Relaxed structures from a DFT study of these cases:
- N on O's site with added F near the interface of amorphous Al2O3 on amorphous InGaZnO4
- N on O's site near the interface of amorphous Al2O3 on amorphous InGaZnO4

They can include metastable forms and reference structures, such as a clean host or a free molecule. Learned potentials proposed many of the starting structures, and made any amorphous part.

A periodic cell (Al52Ga20In20NO157Zn20, charge +1), relaxed in r2SCAN:
270
Lattice="11 0 0 0 11 0 0 0 25.6374" pbc="T T T"
Ga 8.289 3.687 0.277
O 7.552 9.469 0.28
O 0.275 9.902 0.264
In 2.521 3.884 0.475
Zn 6.876 0.234 0.712
Zn 3.527 0.525 0.661
O 5.692 7.165 0.686
Ga 5.755 5.272 0.991
O 8.941 5.298 1.008
In 10.92 6.13 1.087
In 3.543 7.492 1.11
O 1.38 7.697 1.132
In 9.403 9.095 1.095
O 5.888 3.17 1.194
O 3.878 5.273 1.423
O 3.107 2.192 1.644
O 9.012 2.617 1.608
O 3.354 9.797 1.575
O 0.355 0.934 1.75
Zn 10.925 2.85 1.683
Zn 1.473 9.627 1.866
O 0.848 4.473 2.159
O 5.845 0.295 2.426
O 9.682 7.491 2.501
Ga 5.835 2.125 2.662
O 8.797 10.466 2.672
O 6.358 5.44 2.832
Zn 8.47 5.763 2.855
O 4.251 7.668 3.094
Ga 10.387 0.252 3.166
Zn 4.447 4.742 3.303
Ga 2.877 2.004 3.441
In 4.335 9.877 3.44
Zn 8.811 2.806 3.506
O 0.473 9.706 3.562
O 1.148 6.751 3.76
O 4.614 2.821 3.921
Ga 10.78 7.943 3.944
O 7.098 2.108 4.035
Ga 1.193 4.882 3.953
O 2.974 0.343 4.134
O 9.303 4.539 4.145
In 6.088 7.211 4.069
O 1.612 2.964 4.297
O 10.017 1.5 4.419
In 7.473 10.908 4.435
O 3.064 5.163 4.546
Zn 2.942 7.126 4.559
O 6.026 9.303 4.576
O 7.935 6.897 4.95
Zn 1.701 10.19 5.103
O 3.143 8.908 5.231
Ga 5.794 2.417 5.593
Zn 10.957 2.72 5.597
O 10.571 7.948 5.729
O 0.605 4.719 5.806
O 5.025 6.735 5.83
O 8.901 10.205 5.806
In 8.351 5.019 5.892
O 6.383 0.742 6.082
In 2.611 3.853 6.182
O 6.616 3.948 6.378
O 4.138 2.399 6.573
In 8.676 8.246 6.575
In 4.764 8.692 6.564
Zn 0.13 6.34 6.705
O 0.946 10.517 6.841
O 1.346 2.323 7.01
O 9.559 2.518 7.144
Zn 5.431 5.42 7.171
In 9.909 0.329 7.25
Zn 2.708 0.812 7.294
O 9.221 6.146 7.419
O 6.821 8.819 7.49
O 1.555 7.251 7.626
O 4.138 10.441 7.665
O 3.654 4.676 7.856
Ga 0.935 8.952 7.918
In 6.282 10.965 8.03
Ga 4.268 2.875 8.45
O 10.123 8.899 8.445
O 8.282 0.369 8.622
In 7.949 2.774 8.591
O 4.324 7.878 8.578
O 5.95 2.01 8.698
In 0.298 2.939 8.731
Zn 2.876 6.419 8.708
N 6.114 5.675 9.013
O 3.006 1.674 9.109
O 10.875 0.912 9.279
O 7.261 4.796 9.304
In 6.409 7.872 9.341
O 1.95 9.627 9.336
Zn 9.131 5.627 9.38
Ga 3.795 9.491 9.421
O 9.593 3.729 9.646
O 1.606 4.065 9.884
O 5.618 9.934 9.895
Zn 1.658 0.403 9.959
Ga 9.916 8.096 10.13
O 4.523 3.442 10.347
O 8.2 7.321 10.272
Ga 4.888 5.25 10.437
O 10.789 6.513 10.357
In 9.265 0.322 10.55
O 3.338 6.367 10.609
O 7.843 1.915 10.716
Zn 5.902 1.984 10.705
Ga 2.746 3.018 10.966
O 9.822 9.478 11.348
O 2.001 1.436 11.514
In 1.107 5.359 11.569
O 3.47 9.296 11.554
In 9.152 3.141 11.737
Ga 4.274 7.459 11.949
Zn 7.554 6.497 12.042
Zn 5.273 10.266 11.977
O 5.483 5.901 12.062
O 5.902 8.42 12.203
O 5.233 1.148 12.252
O 0.007 3.636 12.313
O 2.792 4.21 12.393
O 10.022 1.065 12.459
O 8.142 4.747 12.5
Ga 0.837 1.312 12.89
Ga 2.344 9.157 13.147
Ga 9.834 8.993 13.157
O 8.348 7.841 13.337
O 0.581 8.313 13.34
Zn 4.29 4.748 13.416
O 3.212 7.414 13.414
O 0.567 5.643 13.62
Ga 5.986 1.909 13.724
O 1.548 10.788 13.711
O 7.835 2.219 13.801
O 5.855 3.747 13.926
Ga 6.715 8.542 13.901
Al 0.053 4.025 14.114
Al 7.694 4.106 14.085
O 6.435 10.319 14.137
O 0.74 2.364 14.36
Al 0.665 7.046 14.596
O 9.578 10.032 14.648
In 9.318 1.121 14.833
O 9.402 3.888 14.874
O 3.13 9.301 14.991
O 7.402 5.618 15.063
O 4.11 5.73 15.247
Al 3.63 7.571 15.262
O 5.705 7.662 15.28
O 5.356 1.468 15.434
Al 1.931 10.499 15.464
O 10.239 7.312 15.592
O 3.058 3.413 15.745
O 1.984 6.821 15.697
Al 6.246 10.968 15.75
Al 5.775 5.788 15.851
O 0.691 4.283 15.972
Al 2.45 5.082 16.027
Al 8.679 6.531 15.963
Al 1.382 2.525 16.062
Al 9.855 9.036 16.162
O 7.882 0.361 16.304
O 2.228 1.001 16.261
O 8.181 8.262 16.333
O 0.548 9.7 16.304
Al 4.589 2.803 16.387
O 10.494 1.924 16.541
Al 9.757 3.621 16.687
O 5.706 4.167 16.746
O 5.557 9.777 16.833
Al 6.529 8.243 16.966
O 8.921 5.23 17.185
O 8.038 2.899 17.267
O 3.925 7.706 17.267
O 6.595 6.418 17.419
Al 7.239 4.438 17.608
O 2.782 10.233 17.75
Al 7.892 1.243 17.825
O 2.505 5.241 17.805
O 4.276 2 17.917
Al 4.204 9.333 17.858
O 1.54 2.616 18.02
Al 1.051 9.646 18.009
Al 2.643 1.085 18.116
Al 2.712 6.907 18.309
O 10.15 9.149 18.402
O 10.329 3.578 18.486
O 1.365 8.01 18.54
Al 10.877 1.831 18.612
Al 1.162 4.338 18.637
O 6.468 0.594 18.655
O 6.761 8.537 18.738
O 0.852 0.234 18.8
O 9.308 0.887 18.802
O 0.136 5.799 18.88
Al 9.462 5.107 19.198
Al 7.209 6.825 19.179
Al 10.702 7.494 19.24
O 7.464 4.804 19.335
O 8.953 6.894 19.34
Al 5.098 1.573 19.462
O 4.563 9.375 19.648
Al 9.479 10.328 19.606
Al 6.381 10.015 19.792
O 3.33 0.95 19.887
O 3.447 6.766 19.923
O 1.889 4.259 20.331
O 0.454 1.941 20.419
O 5.948 6.432 20.383
O 5.977 2.849 20.452
O 8.002 10.2 20.498
Al 0.976 0.22 20.684
Al 4.835 7.803 20.744
Al 6.156 4.662 20.787
O 5.561 0.397 20.883
O 9.77 4.747 20.924
O 2.092 9.79 20.852
Al 3.763 10.535 20.931
Al 2.947 5.503 21.049
O 0.113 7.527 20.976
O 10.462 10.347 21.035
Al 1.298 3.015 21.464
O 6.189 8.822 21.484
O 4.373 4.609 21.655
Al 6.582 1.696 21.806
Al 0.04 5.825 21.788
Al 1.673 8.195 21.761
O 3.606 8.21 22.027
O 1.803 6.288 22.142
Al 7.602 9.639 22.124
O 8.259 2.344 22.225
O 7.204 4.862 22.294
Al 8.893 4.186 22.371
O 0.985 0.492 22.506
O 2.683 2.479 22.516
O 0.398 3.96 22.621
Al 10.616 10.243 22.839
O 3.864 10.942 22.759
Al 4.135 3.396 22.929
O 7.003 0.121 23.017
O 9.064 9.085 22.978
O 5.596 2.409 23.133
O 9.789 5.957 23.086
Al 2.454 0.86 23.295
O 0.782 8.877 23.276
Al 6.594 5.759 23.694
O 5.033 6.428 23.673
Al 4.143 7.894 23.652
Al 5.352 10.819 23.731
Al 8.672 1.676 23.837
Al 9.274 7.474 23.76
O 9.996 0.519 24.177
O 9.305 3.518 24.192
O 7.581 7.164 24.215
Al 0.087 3.912 24.318
O 5.355 9.119 24.268
O 4.057 3.483 24.709
O 2.829 8.021 24.789
O 2.123 0.539 24.958
Al 5.704 2.615 25.026
Al 1.042 8.403 25.013
O 6.68 4.577 25.069
O 5.186 0.79 25.233
O 7.489 1.928 25.159
O 1.014 5.131 25.181
O 10.262 7.677 25.224
Al 6.548 8.212 25.218
O 0.572 2.577 25.377
Al 0.418 0.732 25.514

A periodic cell (Al52Ga20In20NO157Zn20, charge +2, net moment 1 μB), relaxed in r2SCAN:
270
Lattice="11 0 0 0 11 0 0 0 25.6374" pbc="T T T"
Ga 8.3 3.673 0.267
O 7.556 9.465 0.292
O 0.281 9.901 0.28
In 2.533 3.885 0.472
Zn 6.882 0.23 0.715
Zn 3.521 0.524 0.663
O 5.7 7.171 0.694
Ga 5.769 5.28 0.984
O 8.96 5.289 0.98
In 10.933 6.129 1.076
In 3.56 7.503 1.116
O 1.392 7.694 1.14
In 9.408 9.086 1.097
O 5.897 3.172 1.197
O 3.893 5.277 1.423
O 9.027 2.62 1.618
O 3.366 9.808 1.61
O 3.119 2.193 1.653
Zn 10.942 2.86 1.673
O 0.372 0.942 1.761
Zn 1.481 9.614 1.876
O 0.864 4.485 2.164
O 5.903 0.292 2.482
O 9.675 7.481 2.518
Ga 5.869 2.136 2.667
O 8.819 10.467 2.675
O 6.385 5.453 2.835
Zn 8.478 5.733 2.815
O 4.267 7.671 3.112
Ga 10.407 0.251 3.169
Zn 4.45 4.745 3.285
Ga 2.897 2.006 3.449
Zn 8.859 2.804 3.518
In 4.348 9.877 3.477
O 0.483 9.7 3.579
O 1.151 6.771 3.792
O 4.637 2.833 3.923
O 7.131 2.151 4.038
Ga 1.213 4.904 3.951
Ga 10.763 7.945 3.964
O 9.346 4.557 4.128
In 6.101 7.205 4.091
O 3 0.359 4.179
O 1.645 2.99 4.303
In 7.459 10.906 4.389
O 10.048 1.477 4.458
O 3.092 5.191 4.55
Zn 2.944 7.152 4.565
O 6.033 9.289 4.625
O 7.915 6.903 5.044
Zn 1.721 10.175 5.106
O 3.173 8.91 5.277
Ga 5.815 2.454 5.572
Zn 0.022 2.736 5.573
O 0.639 4.743 5.821
O 10.556 7.956 5.757
O 8.855 10.189 5.799
In 8.413 5.012 5.886
O 5.039 6.752 5.881
O 6.366 0.761 6.033
In 2.645 3.903 6.194
O 6.671 3.952 6.395
O 4.165 2.449 6.581
In 8.658 8.249 6.626
In 4.806 8.684 6.621
Zn 0.167 6.368 6.714
O 0.941 10.528 6.834
O 1.389 2.35 7.013
In 9.921 0.36 7.146
O 9.601 2.552 7.112
Zn 5.485 5.419 7.149
Zn 2.735 0.841 7.261
O 9.256 6.11 7.45
O 1.607 7.291 7.636
O 6.834 8.85 7.629
O 4.14 10.439 7.651
O 3.704 4.727 7.886
Ga 0.936 8.978 7.925
In 6.28 0.02 7.968
O 8.304 0.397 8.55
Ga 4.278 2.896 8.46
O 10.123 8.876 8.456
In 8.002 2.686 8.563
O 5.978 2.051 8.673
In 0.298 2.953 8.711
Zn 2.931 6.488 8.724
O 4.448 7.948 8.782
N 6.108 5.463 9.038
O 3.053 1.64 9.102
O 10.873 0.925 9.238
O 1.952 9.649 9.348
O 7.167 4.71 9.358
Zn 9.192 5.589 9.362
Ga 3.795 9.619 9.453
O 9.562 3.708 9.641
In 6.417 8.22 9.636
Zn 1.64 0.438 9.933
O 1.609 4.033 9.891
O 5.579 10.223 9.944
Ga 9.888 8.063 10.117
O 8.144 7.244 10.211
O 4.519 3.42 10.355
O 10.754 6.487 10.365
In 9.292 0.301 10.504
Ga 4.823 5.225 10.519
O 3.292 6.359 10.63
Zn 5.894 1.865 10.663
O 7.845 1.855 10.694
Ga 2.755 2.991 10.986
O 9.747 9.444 11.321
O 1.999 1.416 11.517
In 1.096 5.329 11.566
O 3.464 9.339 11.592
In 9.132 3.072 11.759
Ga 4.239 7.491 11.918
Zn 7.563 6.442 12.039
O 5.927 8.444 12.013
O 5.473 5.939 12.079
Zn 5.19 10.336 12.132
O 5.158 1.238 12.271
O 10.986 3.621 12.302
O 10.027 1.033 12.435
O 2.805 4.214 12.384
O 8.143 4.712 12.477
Ga 0.835 1.294 12.895
Ga 9.818 8.996 13.143
Ga 2.319 9.156 13.171
O 8.32 7.842 13.274
O 0.559 8.302 13.322
O 3.223 7.421 13.406
Zn 4.251 4.775 13.462
O 0.55 5.633 13.604
Ga 5.949 1.994 13.715
O 1.527 10.779 13.732
O 7.814 2.221 13.758
Ga 6.688 8.504 13.828
O 5.857 3.815 13.948
Al 0.044 4.014 14.107
Al 7.705 4.118 14.084
O 6.305 10.271 14.053
O 0.752 2.367 14.346
Al 0.638 7.034 14.587
O 9.548 10.03 14.629
In 9.297 1.128 14.83
O 9.393 3.851 14.862
O 7.42 5.636 15.04
O 3.119 9.296 14.99
O 5.701 7.656 15.224
O 4.102 5.735 15.262
Al 3.622 7.568 15.267
O 5.325 1.477 15.399
Al 1.929 10.495 15.491
O 10.214 7.307 15.578
O 3.051 3.422 15.736
O 1.968 6.816 15.673
Al 6.188 10.955 15.683
Al 5.785 5.772 15.829
O 0.675 4.279 15.962
Al 2.43 5.083 16.031
Al 8.656 6.537 15.999
Al 1.376 2.523 16.056
Al 9.844 9.035 16.146
O 7.823 0.355 16.242
O 2.232 1.008 16.256
O 8.17 8.279 16.321
O 0.528 9.698 16.3
Al 4.573 2.801 16.391
O 10.488 1.911 16.519
Al 9.752 3.605 16.684
O 5.707 4.159 16.736
O 5.532 9.771 16.794
Al 6.518 8.251 16.946
O 8.03 2.869 17.247
O 8.909 5.205 17.177
O 3.921 7.7 17.255
O 6.604 6.426 17.382
Al 7.237 4.403 17.608
O 2.766 10.22 17.72
Al 7.868 1.207 17.793
O 2.491 5.24 17.802
O 4.269 1.994 17.914
Al 4.196 9.33 17.852
O 1.528 2.612 18.012
Al 1.034 9.632 18.01
Al 2.631 1.078 18.116
Al 2.714 6.901 18.314
O 10.149 9.135 18.406
O 10.313 3.561 18.482
O 1.361 7.996 18.533
O 6.452 0.572 18.643
Al 10.865 1.818 18.613
Al 1.155 4.329 18.643
O 6.744 8.536 18.718
O 0.851 0.227 18.794
O 9.296 0.857 18.761
O 0.123 5.784 18.876
Al 9.451 5.094 19.2
Al 7.198 6.822 19.161
Al 10.696 7.48 19.239
O 7.454 4.793 19.323
O 8.942 6.884 19.32
Al 5.093 1.561 19.46
O 4.552 9.368 19.64
Al 9.472 10.315 19.603
Al 6.373 10.005 19.792
O 3.324 0.936 19.88
O 3.445 6.756 19.924
O 1.889 4.249 20.33
O 0.446 1.934 20.414
O 5.971 2.84 20.449
O 5.943 6.425 20.369
O 7.995 10.191 20.493
Al 0.972 0.212 20.682
Al 4.83 7.794 20.742
Al 6.149 4.655 20.785
O 2.085 9.781 20.849
O 5.556 0.389 20.88
O 9.76 4.742 20.925
Al 3.758 10.524 20.933
O 0.107 7.516 20.975
O 10.455 10.346 21.032
Al 2.944 5.494 21.053
Al 1.296 3.003 21.462
O 6.186 8.815 21.473
O 4.373 4.604 21.659
Al 6.58 1.687 21.803
Al 0.037 5.815 21.791
Al 1.668 8.187 21.761
O 3.604 8.206 22.026
O 1.8 6.284 22.142
Al 7.599 9.63 22.122
O 8.256 2.336 22.223
O 7.2 4.857 22.292
Al 8.886 4.175 22.371
O 0.983 0.488 22.503
O 2.682 2.472 22.515
O 0.399 3.955 22.616
Al 10.614 10.238 22.837
O 3.864 10.936 22.762
Al 4.136 3.385 22.928
O 7.006 0.116 23.017
O 9.063 9.078 22.977
O 5.594 2.392 23.137
O 9.792 5.948 23.094
Al 2.451 0.853 23.294
O 0.781 8.873 23.277
Al 6.596 5.758 23.692
O 5.036 6.432 23.683
Al 4.147 7.9 23.652
Al 5.354 10.824 23.735
Al 8.67 1.66 23.831
Al 9.279 7.469 23.762
O 9.998 0.509 24.182
O 9.309 3.504 24.187
O 7.585 7.161 24.217
Al 0.091 3.908 24.313
O 5.363 9.122 24.267
O 4.063 3.477 24.711
O 2.839 8.037 24.799
O 2.123 0.532 24.96
Al 5.709 2.612 25.029
Al 1.05 8.408 25.015
O 6.686 4.573 25.068
O 7.495 1.923 25.164
O 1.025 5.123 25.177
O 10.269 7.677 25.228
Al 6.554 8.213 25.216
O 5.194 0.783 25.252
O 0.576 2.574 25.378
Al 0.419 0.729 25.517

A periodic cell (Al52Ga20In20NO157Zn20, charge -1), relaxed in r2SCAN:
270
Lattice="11 0 0 0 11 0 0 0 25.6374" pbc="T T T"
O 7.587 9.458 0.21
O 0.298 9.894 0.238
Ga 8.318 3.717 0.265
In 2.582 3.937 0.483
O 5.699 7.162 0.623
Zn 6.939 0.222 0.672
Zn 3.565 0.513 0.696
O 8.986 5.316 0.984
Ga 5.71 5.283 1.054
In 3.587 7.492 1.102
O 1.399 7.694 1.126
In 9.423 9.064 1.054
O 5.84 3.205 1.167
In 10.966 6.121 1.157
O 3.858 5.352 1.344
O 3.035 2.189 1.613
O 9.111 2.652 1.563
Zn 0.015 2.867 1.633
O 3.353 9.763 1.582
O 0.405 0.94 1.74
Zn 1.475 9.614 1.858
O 0.924 4.462 2.18
O 5.79 0.248 2.304
O 9.622 7.493 2.526
O 8.805 10.556 2.463
Ga 5.815 2.073 2.559
O 6.418 5.569 2.834
Zn 8.435 5.764 2.82
Ga 10.376 0.262 3.097
O 4.319 7.655 3.109
Ga 2.8 2.008 3.413
Zn 8.896 2.821 3.473
O 0.39 9.677 3.501
In 4.297 9.849 3.479
O 1.069 6.719 3.676
O 7.208 2.013 3.755
O 4.562 2.62 3.833
Zn 4.917 4.664 3.845
Ga 1.313 4.881 3.982
Ga 10.707 7.923 3.98
O 2.875 0.32 4.066
O 9.303 4.564 4.146
In 7.405 10.893 4.157
Zn 2.882 7.117 4.311
O 1.598 3.004 4.353
In 6.047 7.281 4.37
O 6.064 9.349 4.419
O 10.105 1.442 4.472
O 3.18 5.174 4.54
Zn 1.619 10.168 5.022
O 2.997 8.841 5.136
O 7.914 6.887 5.191
O 6.084 4.167 5.35
Ga 5.612 2.392 5.487
O 8.783 10.06 5.524
Zn 0.164 2.947 5.702
In 8.1 4.834 5.791
O 10.607 8.03 5.766
O 6.489 0.863 5.894
O 0.833 4.966 5.92
O 4.998 6.814 6.164
In 2.799 4.118 6.406
In 9.783 0.546 6.523
O 4.088 2.353 6.584
In 8.693 8.258 6.703
O 0.889 10.809 6.699
Zn 0.317 6.569 6.874
O 9.78 2.609 7.016
In 3.886 8.33 6.986
Zn 2.707 0.975 7.14
O 1.512 2.6 7.216
O 4.133 10.441 7.337
Zn 5.692 5.452 7.464
O 1.771 7.793 7.637
N 7.448 4.571 7.705
In 6.342 10.878 7.697
O 7.032 8.867 7.854
Ga 0.864 9.411 7.936
O 4 4.547 8.036
O 8.386 0.521 8.128
O 9.735 6.793 8.052
In 8.04 2.667 8.439
O 6.031 1.906 8.647
Ga 4.388 2.766 8.573
O 10.141 9.33 8.578
In 0.236 3.094 8.824
Zn 8.467 5.559 9.001
O 3.303 1.232 9.146
O 4.184 8.389 9.096
Ga 3.877 10.287 9.248
O 5.849 6.183 9.343
O 1.97 9.851 9.397
O 10.935 1.18 9.596
O 9.435 3.826 9.645
Zn 2.254 7.704 9.645
In 6.307 8.191 9.721
Ga 9.949 7.822 9.824
O 5.679 10.444 9.864
O 1.718 3.946 10.002
In 9.34 10.948 9.967
Zn 1.626 0.586 10.172
O 8.239 7.099 10.272
O 4.543 3.455 10.407
Ga 4.675 5.318 10.412
O 0.511 7.043 10.42
Zn 6.107 1.328 10.567
O 8.046 1.514 10.594
O 3.19 6.458 10.805
Ga 2.876 3.045 11.198
O 9.718 9.31 11.186
In 9.193 2.874 11.648
In 1.238 5.411 11.569
O 2.201 1.442 11.756
O 3.378 9.392 11.863
Zn 7.543 6.273 11.966
Ga 4.221 7.54 12.016
O 5.883 8.518 11.99
O 5.428 5.956 12.082
O 10.954 3.746 12.151
O 5.227 1.25 12.26
O 8.113 4.518 12.406
Zn 5.019 10.356 12.374
O 2.843 4.281 12.529
O 10.145 1.162 12.784
Ga 9.788 8.897 12.97
Ga 0.963 1.319 13.095
O 8.298 7.721 13.23
Ga 2.273 9.15 13.339
O 0.548 8.287 13.416
Zn 4.349 4.902 13.459
O 3.243 7.376 13.538
Ga 5.934 2.045 13.716
O 0.641 5.601 13.667
O 7.783 2.197 13.844
Ga 6.702 8.447 13.773
Al 0.004 4.009 13.895
O 1.508 10.784 13.947
O 5.867 3.847 14.043
Al 7.758 4.063 14.07
O 6.263 10.202 14.078
O 1.011 2.642 14.349
O 9.477 9.915 14.48
Al 0.674 6.99 14.642
In 9.309 1.039 14.768
O 9.485 3.895 14.837
O 7.462 5.577 15.052
O 3.092 9.251 15.13
O 5.741 7.623 15.231
Al 3.646 7.528 15.34
O 5.325 1.452 15.406
O 4.131 5.714 15.365
O 10.214 7.227 15.581
Al 1.925 10.451 15.683
Al 6.198 10.933 15.68
Al 5.831 5.699 15.842
O 1.976 6.785 15.773
O 3.073 3.415 15.862
Al 9.816 8.973 15.941
Al 8.662 6.479 16.038
Al 1.391 2.545 16.111
Al 2.483 5.07 16.126
O 7.854 0.266 16.234
O 2.232 1.018 16.321
O 8.2 8.243 16.343
O 10.526 1.881 16.41
Al 4.596 2.764 16.433
O 0.704 4.276 16.398
O 0.416 9.684 16.385
Al 9.842 3.581 16.666
O 5.741 4.107 16.799
O 5.532 9.763 16.807
Al 6.524 8.229 16.932
O 8.072 2.792 17.208
O 8.922 5.141 17.202
O 3.968 7.686 17.301
O 6.645 6.407 17.377
Al 7.29 4.302 17.622
O 2.702 10.165 17.7
Al 7.917 1.142 17.771
Al 4.181 9.332 17.848
O 4.286 1.927 17.943
O 2.602 5.232 17.894
O 1.527 2.545 18.119
Al 0.943 9.578 18.103
Al 2.62 1.05 18.165
Al 2.751 6.899 18.349
O 10.274 3.484 18.525
Al 1.126 4.33 18.494
O 6.495 0.538 18.649
O 1.375 7.947 18.569
O 10.196 9.086 18.642
Al 10.889 1.799 18.727
O 6.769 8.514 18.715
O 9.328 0.816 18.776
O 0.856 0.196 18.872
O 0.097 5.751 18.858
Al 7.206 6.793 19.143
Al 9.456 5.034 19.222
O 7.465 4.72 19.332
Al 10.69 7.429 19.291
O 8.935 6.819 19.366
Al 5.116 1.503 19.475
O 4.56 9.347 19.633
Al 9.482 10.308 19.688
Al 6.391 9.972 19.79
O 3.339 0.871 19.903
O 3.464 6.77 19.966
O 1.847 4.268 20.303
O 5.954 6.386 20.344
O 0.434 1.899 20.508
O 5.987 2.792 20.451
O 7.99 10.19 20.531
Al 0.972 0.183 20.756
Al 6.157 4.616 20.768
Al 4.854 7.762 20.752
O 5.574 0.343 20.885
O 2.062 9.741 20.86
O 9.784 4.69 20.951
Al 2.945 5.464 21.025
O 0.122 7.447 21.016
Al 3.754 10.45 20.96
O 10.433 10.374 21.127
Al 1.321 3.026 21.448
O 6.213 8.768 21.466
O 4.375 4.56 21.606
Al 6.597 1.648 21.808
Al 0.082 5.756 21.822
Al 1.676 8.152 21.779
O 3.631 8.268 22.019
Al 7.599 9.604 22.147
O 8.264 2.315 22.231
O 1.859 6.273 22.164
O 7.193 4.838 22.287
Al 8.871 4.167 22.378
O 2.7 2.447 22.483
O 1.016 0.431 22.572
O 0.482 3.986 22.638
O 3.876 10.932 22.766
Al 4.148 3.367 22.898
Al 10.616 10.217 22.901
O 7.001 0.094 23.023
O 9.063 9.053 23.004
O 5.614 2.393 23.118
O 9.805 5.916 23.102
Al 2.482 0.857 23.32
O 0.774 8.826 23.285
O 5.035 6.422 23.573
Al 4.155 7.892 23.638
Al 6.586 5.74 23.694
Al 5.356 10.817 23.743
Al 8.696 1.68 23.85
Al 9.291 7.436 23.769
O 9.994 0.502 24.197
O 9.326 3.506 24.166
O 7.588 7.14 24.189
O 5.372 9.11 24.248
Al 0.108 3.921 24.321
O 4.063 3.479 24.668
O 2.846 8.017 24.775
O 2.166 0.526 24.98
Al 5.714 2.638 25.011
Al 1.063 8.375 25.018
O 6.692 4.578 25.074
O 5.197 0.805 25.222
O 7.505 1.939 25.165
O 1.012 5.131 25.207
O 10.277 7.65 25.234
Al 6.57 8.204 25.192
O 0.585 2.557 25.329
Al 0.455 0.726 25.508
